Relaxed structures: Pm-3m K3OI(100) on P-3m1 Ge2Sb2Te5(0001)

3 cells of K3OI(100) on 5 of Ge2Sb2Te5(0001), with [011] along [1-100]; the film is strained by −1.2% and −4.9% in the plane and +1.5% along its normal. The learned potential PET-MAD placed the film on the substrate, for up to three pairs of terminations. DFT then relaxed up to 6 Å on each side of the interface, with the rest of the substrate held and the rest of the film rigid, and the same atoms of each slab alone.

The interface (20 Ge, 12 I, 36 K, 12 O, 20 Sb and 50 Te atoms), relaxed in r2SCAN+rVV10:
150
Lattice="0 7.3495 0 -10.6082 -3.6748 0 0 0 67.2" pbc="T T F"
Te -8.483 -2.448 7.026
Te -10.605 1.227 7.026
Te -6.362 1.227 7.026
Te -2.118 1.227 7.026
Te -4.24 4.902 7.026
Sb -10.603 -3.671 8.732
Sb -8.481 0.004 8.732
Sb -4.238 0.004 8.732
Sb -6.359 3.679 8.732
Sb -2.116 3.679 8.732
Te -10.606 -1.223 10.748
Te -6.363 -1.223 10.748
Te -8.485 2.452 10.748
Te -4.241 2.452 10.748
Te -2.12 6.127 10.748
Ge -8.486 -2.45 12.408
Ge -6.365 1.225 12.408
Ge -2.122 1.225 12.408
Ge -4.243 4.9 12.408
Ge 0 4.9 12.408
Te -8.486 0 14.127
Te -4.243 0 14.127
Te 0 0 14.127
Te -6.365 3.675 14.127
Te -2.122 3.675 14.127
Ge -6.365 -1.225 15.845
Ge -8.486 2.45 15.845
Ge -4.243 2.45 15.845
Ge 0 2.45 15.845
Ge -2.122 6.125 15.845
Te -8.486 -2.45 17.505
Te -6.365 1.225 17.505
Te -2.122 1.225 17.505
Te -4.243 4.9 17.505
Te 0 4.9 17.505
Sb -8.486 0 19.534
Sb -4.243 0 19.534
Sb 0 0 19.534
Sb -6.365 3.675 19.534
Sb -2.122 3.675 19.534
Te -6.365 -1.225 21.237
Te -8.486 2.45 21.237
Te -4.243 2.45 21.237
Te 0 2.45 21.237
Te -2.122 6.125 21.237
Te -8.486 -2.45 24.347
Te -6.365 1.225 24.347
Te -2.122 1.225 24.347
Te -4.243 4.9 24.347
Te 0 4.9 24.347
Sb -8.486 0 26.05
Sb -4.243 0 26.05
Sb 0 0 26.05
Sb -6.365 3.675 26.05
Sb -2.122 3.675 26.05
Te -6.365 -1.225 28.079
Te -8.486 2.45 28.079
Te -4.243 2.45 28.079
Te 0 2.45 28.079
Te -2.122 6.125 28.079
Ge -8.486 -2.45 29.738
Ge -6.365 1.225 29.738
Ge -2.122 1.225 29.738
Ge -4.243 4.9 29.738
Ge 0 4.9 29.738
Te -8.486 0 31.457
Te -4.243 0 31.457
Te 0 0 31.457
Te -6.365 3.675 31.457
Te -2.122 3.675 31.457
Ge -6.365 -1.225 33.176
Ge -8.486 2.45 33.176
Ge -4.243 2.45 33.176
Ge 0 2.45 33.176
Ge -2.122 6.125 33.176
Te -8.469 -2.436 34.838
Te -2.149 1.239 34.845
Te -0.005 4.948 34.832
Te -6.386 1.233 34.872
Te -4.233 4.91 34.867
Sb -4.249 -0.011 36.775
Sb -6.357 3.661 36.778
Sb -8.707 -0.082 36.909
Sb -0.006 0.13 36.905
Sb -1.905 3.594 36.901
Te -6.462 -1.19 38.528
Te -8.523 2.462 38.473
Te -4.154 2.481 38.516
Te -2.099 6.138 38.479
Te -10.602 -1.207 39.191
O -10.573 -1.244 41.257
K -5.262 0.615 41.35
K -5.28 4.294 41.349
K -8.625 0.648 41.425
K -1.914 0.563 41.43
K -8.626 4.238 41.423
K -1.904 4.332 41.44
O -6.991 2.441 41.844
O -3.549 6.116 41.847
I -10.572 2.445 44.127
I -7.11 -1.229 44.215
I -3.426 2.446 44.215
K -10.571 -1.229 44.296
K -3.567 -1.226 44.32
K -6.97 2.449 44.317
O -10.57 -1.227 46.934
K -8.801 0.606 46.933
K -5.278 0.601 46.932
K -1.728 0.606 46.933
O -7.034 2.447 46.934
K -8.814 4.276 46.932
K -5.264 4.281 46.933
K -1.742 4.276 46.932
O -3.497 6.122 46.934
K -10.572 -1.231 49.6
I -7.03 -1.228 49.603
I -10.566 2.447 49.603
K -7.035 2.444 49.6
I -3.494 2.447 49.603
K -3.499 6.119 49.6
O -10.57 -1.227 52.27
K -8.801 0.606 52.269
K -5.278 0.601 52.268
K -1.728 0.606 52.269
O -7.034 2.447 52.27
K -8.814 4.276 52.268
K -5.264 4.281 52.269
K -1.742 4.276 52.268
O -3.497 6.122 52.27
K -10.572 -1.231 54.937
I -7.03 -1.228 54.939
I -10.566 2.447 54.939
K -7.035 2.444 54.937
I -3.494 2.447 54.939
K -3.499 6.119 54.937
O -10.564 -1.233 57.631
K -8.798 0.605 57.576
K -5.26 0.606 57.58
K -1.726 0.605 57.576
O -7.028 2.442 57.631
K -8.796 4.281 57.58
K -5.262 4.28 57.576
K -1.724 4.281 57.58
O -3.492 6.116 57.631
K -10.566 -1.238 60.199
I -7.031 -1.232 60.171
I -10.567 2.443 60.171
K -7.03 2.437 60.199
I -3.495 2.443 60.171
K -3.494 6.112 60.199

The strained slab of Pm-3m K3OI(100) alone (12 I, 36 K and 12 O atoms), relaxed in r2SCAN+rVV10:
60
Lattice="0 7.3495 0 -10.6082 -3.6748 0 0 0 32" pbc="T T F"
K -8.794 0.616 6.661
K -5.271 0.613 6.669
K -1.722 0.616 6.661
K -8.807 4.288 6.669
K -5.258 4.291 6.661
K -1.735 4.288 6.669
O -10.57 -1.22 6.836
O -7.034 2.455 6.836
O -3.498 6.13 6.836
K -10.57 -1.218 9.431
I -7.031 -1.218 9.353
I -10.567 2.457 9.353
K -7.034 2.457 9.431
I -3.495 2.457 9.353
K -3.498 6.131 9.431
O -10.568 -1.21 12.073
O -3.496 -1.21 12.073
K -8.799 0.623 12.072
K -5.276 0.619 12.071
K -1.727 0.623 12.072
O -7.032 2.465 12.073
K -8.812 4.293 12.071
K -5.263 4.298 12.072
K -1.74 4.293 12.071
K -10.57 -1.214 14.74
I -7.028 -1.211 14.742
I -10.565 2.464 14.742
K -7.034 2.461 14.74
I -3.492 2.464 14.742
K -3.498 6.136 14.74
O -10.568 -1.21 17.409
O -3.496 -1.21 17.409
K -8.799 0.623 17.408
K -5.276 0.619 17.407
K -1.727 0.623 17.408
O -7.032 2.465 17.409
K -8.812 4.293 17.407
K -5.263 4.298 17.408
K -1.74 4.293 17.407
K -10.57 -1.214 20.076
I -7.028 -1.211 20.078
I -10.565 2.464 20.078
K -7.034 2.461 20.076
I -3.492 2.464 20.078
K -3.498 6.136 20.076
K -8.796 0.622 22.715
K -5.258 0.623 22.719
K -1.724 0.622 22.715
K -8.794 4.298 22.719
K -5.261 4.297 22.715
K -1.722 4.298 22.719
O -10.562 -1.216 22.771
O -7.026 2.459 22.771
O -3.49 6.134 22.771
K -10.565 -1.22 25.339
I -7.029 -1.214 25.311
I -10.565 2.46 25.311
K -7.028 2.454 25.339
I -3.493 2.46 25.311
K -3.492 6.129 25.339

The interface (20 Ge, 12 I, 36 K, 12 O, 20 Sb and 50 Te atoms), relaxed in r2SCAN+rVV10:
150
Lattice="0 7.3495 0 -10.6082 -3.6748 0 0 0 67.2" pbc="T T F"
Te -8.483 -2.448 6.826
Te -10.605 1.227 6.826
Te -6.362 1.227 6.826
Te -2.118 1.227 6.826
Te -4.24 4.902 6.826
Sb -10.603 -3.671 8.532
Sb -8.481 0.004 8.532
Sb -4.238 0.004 8.532
Sb -6.359 3.679 8.532
Sb -2.116 3.679 8.532
Te -10.606 -1.223 10.548
Te -6.363 -1.223 10.548
Te -8.485 2.452 10.548
Te -4.241 2.452 10.548
Te -2.12 6.127 10.548
Ge -8.486 -2.45 12.208
Ge -6.365 1.225 12.208
Ge -2.122 1.225 12.208
Ge -4.243 4.9 12.208
Ge 0 4.9 12.208
Te -8.486 0 13.927
Te -4.243 0 13.927
Te 0 0 13.927
Te -6.365 3.675 13.927
Te -2.122 3.675 13.927
Ge -6.365 -1.225 15.645
Ge -8.486 2.45 15.645
Ge -4.243 2.45 15.645
Ge 0 2.45 15.645
Ge -2.122 6.125 15.645
Te -8.486 -2.45 17.305
Te -6.365 1.225 17.305
Te -2.122 1.225 17.305
Te -4.243 4.9 17.305
Te 0 4.9 17.305
Sb -8.486 0 19.334
Sb -4.243 0 19.334
Sb 0 0 19.334
Sb -6.365 3.675 19.334
Sb -2.122 3.675 19.334
Te -6.365 -1.225 21.037
Te -8.486 2.45 21.037
Te -4.243 2.45 21.037
Te 0 2.45 21.037
Te -2.122 6.125 21.037
Te -8.486 -2.45 24.147
Te -6.365 1.225 24.147
Te -2.122 1.225 24.147
Te -4.243 4.9 24.147
Te 0 4.9 24.147
Sb -8.486 0 25.849
Sb -4.243 0 25.849
Sb 0 0 25.849
Sb -6.365 3.675 25.849
Sb -2.122 3.675 25.849
Te -6.365 -1.225 27.879
Te -8.486 2.45 27.879
Te -4.243 2.45 27.879
Te 0 2.45 27.879
Te -2.122 6.125 27.879
Ge -8.486 -2.45 29.538
Ge -6.365 1.225 29.538
Ge -2.122 1.225 29.538
Ge -4.243 4.9 29.538
Ge 0 4.9 29.538
Te -8.486 0 31.257
Te -4.243 0 31.257
Te 0 0 31.257
Te -6.365 3.675 31.257
Te -2.122 3.675 31.257
Ge -6.365 -1.225 32.976
Ge -8.486 2.45 32.976
Ge -4.243 2.45 32.976
Ge 0 2.45 32.976
Ge -2.122 6.125 32.976
Te -6.36 1.224 34.647
Te -4.25 4.894 34.645
Te -8.486 -2.437 34.662
Te -2.129 1.235 34.658
Te -0.003 4.911 34.673
Sb -4.245 0.021 36.628
Sb -6.382 3.696 36.631
Sb -2.125 3.686 36.649
Sb -8.497 0.006 36.653
Sb -0.009 7.341 36.671
Te -4.248 2.43 38.344
Te -10.603 -1.181 38.352
Te -6.356 -1.238 38.351
Te -8.502 2.481 38.368
Te -2.109 6.142 38.373
K -3.704 0.61 41.636
K -7.249 4.297 41.637
K -0.173 4.337 41.633
I -3.711 4.327 41.848
I -7.243 0.638 41.854
I -0.173 0.603 41.865
K -9.015 -1.209 44.285
K -5.482 -1.203 44.298
O -3.71 0.631 44.31
K -9.009 2.463 44.308
K -5.472 2.473 44.286
K -1.941 2.467 44.285
O -7.245 4.305 44.31
O -0.173 4.304 44.309
K -1.945 6.139 44.306
I -7.244 0.63 46.974
K -3.713 0.627 46.971
I -0.172 0.63 46.974
K -7.25 4.302 46.971
I -3.708 4.305 46.974
K -0.177 4.302 46.971
K -9.028 -1.216 49.639
K -5.479 -1.211 49.64
O -3.712 0.63 49.641
K -9.015 2.464 49.64
K -5.492 2.459 49.639
K -1.943 2.464 49.64
O -7.248 4.305 49.641
O -0.176 4.305 49.641
K -1.956 6.134 49.639
I -7.244 0.63 52.31
K -3.713 0.627 52.308
I -0.172 0.63 52.31
K -7.25 4.302 52.308
I -3.708 4.305 52.31
K -0.177 4.302 52.308
K -9.028 -1.216 54.975
K -5.479 -1.211 54.976
O -3.712 0.63 54.977
K -9.015 2.464 54.976
K -5.492 2.459 54.975
K -1.943 2.464 54.976
O -7.248 4.305 54.977
O -0.176 4.305 54.977
K -1.956 6.134 54.975
K -3.716 0.62 57.618
K -7.252 4.295 57.618
K -0.18 4.295 57.618
I -7.246 0.622 57.695
I -0.174 0.622 57.695
I -3.71 4.297 57.695
O -3.715 0.619 60.214
O -7.251 4.294 60.214
O -0.179 4.294 60.214
K -9.021 -1.221 60.377
K -5.472 -1.22 60.389
K -9.008 2.455 60.389
K -5.485 2.454 60.377
K -1.936 2.455 60.389
K -1.949 6.129 60.377

The strained slab of Pm-3m K3OI(100) alone (12 I, 36 K and 12 O atoms), relaxed in r2SCAN+rVV10:
60
Lattice="0 7.3495 0 -10.6082 -3.6748 0 0 0 32" pbc="T T F"
I -7.252 0.62 6.662
K -3.715 0.62 6.688
I -0.18 0.621 6.662
K -7.251 4.295 6.688
I -3.716 4.295 6.662
K -0.179 4.295 6.688
O -3.716 0.622 9.238
O -7.252 4.297 9.238
O -0.18 4.297 9.238
K -9.024 -1.219 9.268
K -5.483 -1.216 9.268
K -9.019 2.459 9.268
K -5.488 2.456 9.268
K -1.947 2.459 9.268
K -1.952 6.13 9.268
I -7.251 0.625 11.918
K -3.72 0.622 11.915
I -0.179 0.625 11.918
K -7.256 4.297 11.915
I -3.715 4.3 11.918
K -0.184 4.297 11.915
K -9.035 -1.22 14.583
K -5.486 -1.216 14.584
O -3.719 0.626 14.585
K -9.022 2.459 14.584
K -5.499 2.454 14.583
K -1.95 2.459 14.584
O -7.255 4.301 14.585
O -0.182 4.301 14.585
K -1.963 6.129 14.583
I -7.251 0.625 17.254
K -3.72 0.622 17.252
I -0.179 0.625 17.254
K -7.256 4.297 17.252
I -3.715 4.3 17.254
K -0.184 4.297 17.252
K -9.035 -1.22 19.919
K -5.486 -1.216 19.92
O -3.719 0.626 19.921
K -9.022 2.459 19.92
K -5.499 2.454 19.919
K -1.95 2.459 19.92
O -7.255 4.301 19.921
O -0.182 4.301 19.921
K -1.963 6.129 19.919
I -7.253 0.618 22.639
K -3.723 0.616 22.562
I -0.18 0.617 22.639
K -7.259 4.29 22.562
I -3.717 4.292 22.639
K -0.187 4.29 22.562
O -3.722 0.614 25.158
O -7.258 4.289 25.158
O -0.186 4.289 25.158
K -9.028 -1.225 25.321
K -5.479 -1.224 25.332
K -5.492 2.449 25.321
K -9.015 2.451 25.332
K -1.943 2.451 25.332
K -1.956 6.124 25.321
